Relaxed structures from a DFT study of an O vacancy near the interface of SiO2 on GaN(1-100)

They can include metastable forms and reference structures, such as a clean host or a free molecule. Learned potentials proposed many of the starting structures, and made any amorphous part.

A periodic cell (Ga160H8N160O139Si70), relaxed in HSE06:
537
Lattice="12.7344 10.3688 0 -12.7344 10.3688 0 -0.7418 0.9081 25.2844" pbc="T T T"
N -1.843 4.712 0.425
N -1.845 15.076 0.417
Ga -1.83 2.739 0.609
N 4.567 4.827 0.632
Ga 1.385 8.043 0.61
N -1.926 9.895 0.63
N -11.25 10.031 0.635
N 1.453 10.035 0.606
Ga -1.855 13.097 0.587
N 4.567 15.198 0.631
Ga 1.399 18.418 0.629
Ga 1.41 2.795 0.706
N -5.024 4.603 0.701
N 1.391 4.748 0.683
Ga -1.82 7.943 0.654
Ga -5.019 8.014 0.7
Ga 7.735 8.012 0.7
N 10.863 9.894 0.654
Ga 1.393 13.157 0.689
N -5.024 14.974 0.697
N 1.389 15.109 0.676
Ga -1.799 18.307 0.658
Ga -8.197 8.04 0.844
Ga 4.547 8.048 0.803
N 4.621 10.004 0.824
Ga -8.168 13.232 0.8
Ga 4.589 13.24 0.801
N -8.177 9.986 0.866
N -5.094 9.979 0.898
N 7.706 9.981 0.903
Ga -5.037 13.054 0.924
Ga 7.732 13.056 0.932
Ga -0.203 0.242 1.498
Ga -3.404 5.364 1.548
Ga -0.257 5.429 1.477
Ga -0.242 10.604 1.483
Ga -3.402 15.729 1.543
Ga -0.257 15.791 1.474
N -0.223 2.191 1.58
Ga 2.965 5.476 1.601
N -3.407 7.313 1.627
N -0.198 7.383 1.588
N -0.245 12.554 1.562
Ga 2.961 15.835 1.604
N -3.392 17.679 1.625
N -0.186 17.744 1.593
Ga -6.57 5.414 1.656
Ga 6.164 5.416 1.651
N -6.583 7.355 1.702
N 2.915 7.419 1.674
N 6.155 7.362 1.686
Ga -3.433 10.575 1.706
Ga 2.982 10.644 1.69
Ga 9.353 10.581 1.724
N -3.364 12.521 1.708
N 9.402 12.525 1.729
N -9.764 12.6 1.724
N 2.975 12.596 1.681
N 2.909 17.77 1.7
Ga -9.769 10.648 1.76
Ga -6.633 10.631 1.831
Ga 6.15 10.629 1.829
N -6.652 12.571 1.832
N 6.113 12.568 1.827
N -0.236 15.15 3.349
Ga -0.227 2.824 3.422
N -3.392 4.774 3.42
N -0.235 4.788 3.354
N 2.967 4.814 3.445
Ga -0.212 8.008 3.424
N -0.221 9.973 3.365
Ga -0.237 13.186 3.407
N -3.393 15.14 3.415
N 2.966 15.169 3.442
Ga -0.206 18.375 3.429
N -0.209 20.34 3.382
Ga -3.368 2.821 3.522
Ga 2.96 2.859 3.528
Ga -6.584 7.996 3.534
Ga -3.395 7.97 3.465
Ga 2.937 8.022 3.502
Ga 6.154 7.995 3.522
Ga 9.347 7.968 3.465
N -3.402 9.929 3.513
N 9.35 9.927 3.525
N -9.78 9.97 3.549
N 2.96 9.979 3.498
Ga -3.381 13.186 3.507
Ga 2.961 13.214 3.503
N -6.588 15.167 3.494
N 6.148 15.162 3.496
Ga 2.934 18.383 3.524
N -6.603 9.946 3.613
N 6.146 9.945 3.604
Ga -6.601 13.217 3.605
Ga 6.146 13.213 3.603
Ga -1.795 5.419 4.347
Ga 1.346 5.431 4.344
Ga -1.795 15.784 4.344
Ga 1.345 15.79 4.342
N -1.778 2.18 4.412
N 1.347 2.206 4.394
Ga -4.972 5.419 4.392
Ga 4.545 5.442 4.405
N -8.199 7.379 4.436
N -4.978 7.363 4.425
N -1.786 7.37 4.387
N 1.348 7.382 4.412
N 4.536 7.387 4.425
N 7.76 7.363 4.419
Ga -11.395 10.617 4.394
Ga -4.979 10.594 4.449
Ga -1.788 10.59 4.369
Ga 1.342 10.614 4.363
Ga 10.959 10.591 4.382
N -1.789 12.547 4.399
N -4.973 12.554 4.443
N 1.345 12.57 4.372
N 7.77 12.552 4.447
Ga -4.971 15.787 4.388
Ga 4.543 15.803 4.404
N -1.782 17.734 4.388
N 1.345 17.741 4.424
Ga -8.199 10.614 4.478
Ga 4.536 10.611 4.454
Ga 7.767 10.592 4.45
N -8.203 12.569 4.472
N 4.533 12.565 4.455
Ga -1.798 2.828 6.237
Ga 1.357 2.836 6.228
N -4.976 4.782 6.233
N -1.801 4.786 6.2
N 1.36 4.793 6.196
N 4.556 4.796 6.243
Ga -1.785 8.008 6.23
Ga 1.365 8.017 6.248
N -11.374 9.97 6.23
N -1.791 9.962 6.214
N 1.362 9.973 6.207
N 10.947 9.96 6.224
Ga -1.801 13.194 6.228
Ga 1.356 13.199 6.213
N -4.976 15.152 6.231
N -1.802 15.151 6.196
N 1.359 15.155 6.194
N 4.556 15.159 6.242
Ga -1.783 18.374 6.232
Ga -8.192 8.013 6.275
Ga -4.981 8.008 6.26
Ga 4.543 8.016 6.266
Ga 7.756 8.006 6.256
N -8.192 9.964 6.29
N -4.981 9.96 6.274
N 4.542 9.966 6.271
N 7.756 9.959 6.274
Ga -8.185 13.21 6.283
Ga -4.974 13.197 6.267
Ga 4.549 13.206 6.271
Ga 7.763 13.197 6.269
Ga 1.364 18.383 6.258
Ga -0.221 5.426 7.147
Ga 2.948 5.432 7.139
Ga -0.213 10.603 7.15
N -0.222 12.558 7.149
N 2.945 12.562 7.142
Ga -0.222 15.791 7.145
Ga 2.947 15.796 7.138
N -0.222 2.191 7.16
Ga -3.381 5.419 7.153
N -6.589 7.374 7.171
N -3.372 7.372 7.156
N -0.204 7.379 7.2
N 2.948 7.385 7.199
N 6.146 7.376 7.166
Ga -9.792 10.607 7.17
Ga -6.585 10.605 7.168
Ga -3.376 10.603 7.152
Ga 2.943 10.607 7.156
Ga 6.147 10.604 7.159
Ga 9.36 10.602 7.155
N -9.789 12.563 7.152
N -6.574 12.563 7.168
N -3.382 12.56 7.178
N 6.158 12.562 7.162
N 9.353 12.559 7.181
Ga -6.571 15.794 7.152
Ga -3.381 15.786 7.151
Ga 6.162 15.792 7.152
N -3.372 17.739 7.155
N -0.206 17.743 7.206
N 2.947 17.749 7.206
Ga -0.214 20.972 7.164
Ga -0.226 2.835 8.983
N -3.382 4.783 8.996
N -0.221 4.793 8.991
N 2.953 4.794 8.972
Ga -6.593 8.013 9.008
Ga -3.365 8.014 8.986
Ga 6.143 8.013 9.004
N -9.78 9.967 8.997
N -6.589 9.963 8.988
N -3.382 9.97 8.985
N -0.207 9.964 8.984
N 2.954 9.969 8.986
N 6.144 9.964 8.981
N 9.353 9.969 8.987
Ga -9.776 13.204 8.972
Ga -6.569 13.208 8.994
Ga -3.392 13.2 9.017
Ga -0.226 13.201 8.975
Ga 2.958 13.202 8.965
Ga 6.163 13.206 8.99
Ga 9.341 13.201 9.019
N -6.564 15.161 8.993
N -3.382 15.151 8.994
N -0.223 15.159 8.989
N 2.953 15.16 8.97
N 6.169 15.159 8.992
Ga -3.364 18.382 8.984
N -0.208 20.331 8.995
Ga -0.182 8.015 9.053
Ga 2.954 8.024 9.055
Ga -0.183 18.382 9.057
Ga 2.954 18.391 9.06
N -1.803 2.199 9.939
N 1.367 2.177 9.861
Ga -4.967 5.404 9.934
Ga -1.806 5.412 9.949
Ga 4.557 5.439 9.874
Ga 1.369 5.455 9.908
N -4.97 7.357 9.861
N -1.782 7.366 9.949
N 7.765 7.357 9.857
Ga -11.358 10.58 9.937
Ga -8.184 10.591 9.909
Ga -4.996 10.622 9.873
Ga -1.79 10.607 9.904
Ga 1.376 10.579 9.93
Ga 4.549 10.591 9.902
Ga 7.737 10.622 9.87
Ga 10.943 10.607 9.909
N 1.366 12.544 9.857
N -8.169 12.553 9.867
N -1.802 12.568 9.936
N 4.564 12.552 9.863
N 7.739 12.578 9.948
Ga -4.965 15.773 9.935
Ga -1.806 15.779 9.948
Ga 1.369 15.82 9.905
Ga 4.556 15.805 9.874
N -8.186 7.387 9.981
N 4.549 7.39 9.977
N -4.993 12.579 9.951
N -1.783 17.734 9.95
N 1.399 7.4 10.076
N 1.398 17.765 10.079
Ga 1.378 2.872 11.636
Ga -4.96 8.033 11.644
Ga 7.777 8.034 11.641
Ga 1.377 13.236 11.634
N 1.364 4.836 11.717
N 4.563 4.803 11.677
N -8.201 9.956 11.728
N -5.011 9.977 11.671
N -1.785 9.953 11.719
N 4.534 9.958 11.722
N 7.724 9.979 11.667
N 10.95 9.953 11.723
Ga -8.179 13.215 11.665
Ga 4.555 13.211 11.663
N 1.363 15.199 11.713
N 4.563 15.168 11.676
Ga -1.793 2.848 11.775
N -4.946 4.775 11.795
N -1.826 4.796 11.801
Ga -8.158 8.021 11.846
Ga -1.775 8.005 11.77
Ga 4.579 8.023 11.841
N -11.348 9.93 11.759
N 1.385 9.932 11.754
Ga -5.018 13.201 11.812
Ga -1.792 13.216 11.773
Ga 7.715 13.201 11.81
N -4.943 15.144 11.798
N -1.827 15.164 11.802
Ga -1.774 18.374 11.771
Ga 1.413 8.013 12.011
Ga 1.412 18.38 12.013
N -9.783 12.596 12.515
N 2.951 12.592 12.514
N -0.162 2.147 12.606
N -6.482 7.331 12.608
N 6.255 7.332 12.602
N -3.411 7.421 12.645
Ga -3.407 10.58 12.587
Ga 9.326 10.582 12.587
N -3.394 12.513 12.636
N -0.164 12.516 12.61
N 9.339 12.515 12.636
Ga -6.585 15.745 12.649
Ga 6.148 15.742 12.649
N -3.41 17.792 12.646
Ga -0.212 5.369 12.748
Ga 2.987 5.413 12.656
Ga -6.598 10.544 12.662
Ga -0.202 10.546 12.686
Ga 6.136 10.544 12.658
Ga -9.773 10.615 12.715
Ga 2.962 10.611 12.712
N -6.64 12.507 12.722
N 6.095 12.506 12.722
Ga -0.211 15.738 12.743
Ga 2.985 15.774 12.651
Ga -0.201 20.914 12.689
Ga -3.391 5.441 12.807
Ga -3.388 15.812 12.813
N -0.24 7.324 12.905
N -0.24 17.692 12.905
N 3.109 7.372 13.103
N 3.103 17.732 13.103
H -3.363 12.782 13.619
H 9.367 12.785 13.618
O 2.889 14.809 14.15
Si 0.041 2.759 14.236
O -0.185 4.337 14.245
O 2.885 4.444 14.153
Si 6.382 7.964 14.246
O -6.634 9.534 14.183
O 6.102 9.533 14.178
O -3.568 9.772 14.182
O 9.165 9.774 14.183
H -9.85 10.285 14.197
H 2.888 10.269 14.193
Si 0.043 13.135 14.238
Si -9.839 13.229 14.156
Si 2.898 13.225 14.156
O -0.171 14.714 14.243
O -6.746 14.773 14.175
O 5.988 14.772 14.176
Si -3.511 18.551 14.25
Si -6.357 7.965 14.252
Si -3.513 8.18 14.25
O -0.23 9.617 14.261
Si -6.978 13.205 14.326
Si 5.759 13.203 14.328
O -0.222 19.983 14.262
Si -0.582 8.08 14.509
Si -0.58 18.448 14.511
O -3.27 5.046 14.585
O -3.255 15.434 14.597
O 1.51 2.297 14.773
O -8.461 12.72 14.812
O 1.51 12.663 14.773
O 4.275 12.715 14.812
O -7.519 7.081 14.943
O 5.223 7.073 14.933
Si 3.651 7.491 14.883
O -4.901 7.602 14.885
O 7.836 7.603 14.883
O -2.125 7.756 14.933
Si 3.637 17.845 14.882
O -2.124 18.13 14.934
O -1.079 1.923 15.043
O -1.085 12.324 15.056
O -6.07 12.53 15.443
O 6.67 12.532 15.446
O -9.054 8.912 15.674
O 3.727 8.917 15.693
O 2.862 6.46 15.835
O 0.17 7.397 15.754
O 2.864 16.81 15.846
O 0.169 17.765 15.759
Si -3.368 4.72 16.154
Si -3.368 15.114 16.167
O -4.83 4.154 16.508
O -4.825 14.522 16.492
Si -1.363 2.301 16.582
O -2.353 3.54 16.578
Si -1.353 12.707 16.598
O -2.328 13.961 16.613
Si -5.458 13.095 16.82
Si 7.274 13.093 16.829
O -4.472 11.882 17.142
O 0.037 2.732 17.245
O -3.094 5.873 17.249
O 8.252 11.876 17.165
Si -8.834 9.165 17.276
Si 3.934 9.158 17.302
O 0.054 13.115 17.26
O -3.151 16.276 17.27
Si 0.12 7.593 17.373
O -1.943 11.445 17.407
O 10.781 11.414 17.401
Si 0.109 17.955 17.378
Si 2.804 6.417 17.464
Si 2.797 16.784 17.476
O 0.441 9.163 17.584
O 0.42 19.525 17.602
O -9.929 10.294 17.659
O 2.837 10.296 17.657
O 1.264 6.585 17.922
O 1.255 16.952 17.929
O -9.104 7.717 17.961
O 3.649 7.703 17.965
O -7.436 9.631 17.971
O 5.319 9.604 18.041
O 3.445 5.099 18.135
O -6.42 13.359 18.072
O 6.306 13.353 18.077
O -1.229 7.297 18.186
Si -3.356 11.473 18.19
Si 9.379 11.477 18.206
O 3.432 15.473 18.166
O -1.241 17.654 18.185
Si -11.282 9.996 18.497
Si 1.478 9.995 18.483
Si -2.593 6.552 18.618
Si -2.609 16.931 18.639
Si 0.452 2.52 18.788
O -3.677 10.04 18.771
O 9.054 10.064 18.831
Si 0.452 12.883 18.805
O 0.844 11.346 19.047
O 1.684 3.457 19.077
O -3.774 7.529 19.111
O -11.921 11.348 19.051
O 1.658 13.846 19.131
O -3.754 17.926 19.185
Si 3.126 4.043 19.328
O -3.309 12.614 19.337
O 9.455 12.636 19.332
Si 3.119 14.4 19.348
O -8.551 13.209 19.409
O 4.163 13.182 19.381
Si -6.969 12.946 19.522
Si 5.748 12.945 19.524
Si -7.076 9.858 19.562
Si 5.663 9.859 19.633
O -0.748 2.984 19.741
O 1.879 9.024 19.684
O -0.769 13.308 19.75
O 1.851 19.417 19.719
Si -4.157 8.919 19.808
O -6.671 11.398 19.806
O 6.062 11.407 19.84
O -2.287 5.634 19.94
Si 8.606 8.948 19.887
O -2.286 15.986 19.938
O -5.769 8.995 20.004
O 6.99 9.027 20.104
Si -2.092 2.435 20.422
Si -2.119 12.772 20.426
O -8.377 9.558 20.494
O 4.343 9.585 20.555
O -6.308 13.78 20.748
O 6.393 13.803 20.743
O 3.109 4.718 20.785
Si -9.76 8.771 20.822
O 3.159 15.04 20.82
O 3.354 7.265 20.95
Si 2.941 8.801 20.859
O 3.34 17.59 20.858
O -1.816 11.291 20.956
O 10.965 11.331 20.962
O -4.555 15.704 21.146
O -4.554 5.331 21.162
O 5.484 5.798 21.232
O -3.305 9.116 21.183
O 9.515 9.153 21.237
O 5.499 16.204 21.241
Si -2.952 5.104 21.328
Si -2.957 15.459 21.324
O -2.601 3.529 21.484
Si 3.887 5.892 21.533
O -2.617 13.881 21.481
Si -6.021 15.154 21.545
Si 6.707 15.164 21.549
Si 3.899 16.263 21.523
O -0.692 8.998 21.8
Si -2.031 9.929 21.791
O -0.558 19.455 21.8
Si -1.928 20.34 21.81
O 2.054 9.171 22.148
O -10.533 9.132 22.186
O -2.383 5.784 22.717
O -2.391 16.144 22.714
Si 0.576 9.294 22.8
Si 0.715 19.693 22.811
O 3.485 5.779 23.108
O -12.09 10.926 23.118
O 0.296 10.874 23.137
O 3.478 16.197 23.096
O 6.717 15.047 23.172
O -5.986 15.053 23.167
O -2.29 10.451 23.29
O 10.648 10.501 23.327
O 8.252 11.022 23.835
O -4.629 11.063 23.831
O -7.477 11.052 23.925
O 5.442 11.069 23.893
O 2.627 11.268 23.853
O -4.465 6.61 23.959
O -4.463 16.999 23.964
Si -2.859 6.474 24.113
O -7.107 6.809 24.138
O 5.625 6.803 24.127
Si -2.858 16.847 24.108
O 0.555 8.43 24.158
O 0.6 18.835 24.165
Si -5.833 5.853 24.259
Si -3.085 11.411 24.276
Si 9.778 11.418 24.299
Si -11.405 11.682 24.345
Si 1.092 11.658 24.27
Si -5.827 16.229 24.255
O -2.648 2.617 24.382
O 0.873 2.852 24.4
Si 4.036 6.608 24.37
O -2.3 7.933 24.378
O -2.74 12.975 24.361
O 0.78 13.219 24.37
Si 4.037 16.994 24.375
O -2.285 18.303 24.372
O 3.478 8.087 24.523
H -5.719 8.722 24.471
H 7.019 8.731 24.468
Si -6.015 11.523 24.536
Si 6.886 11.522 24.541
Si -8.943 11.63 24.511
Si 4.038 11.665 24.501
O -8.807 13.233 24.538
O 4.089 13.257 24.546
O -9.253 8.101 24.55
O -5.946 13.097 24.656
O 6.98 13.093 24.656
H 0.684 5.987 25.001
H 0.684 16.351 24.996
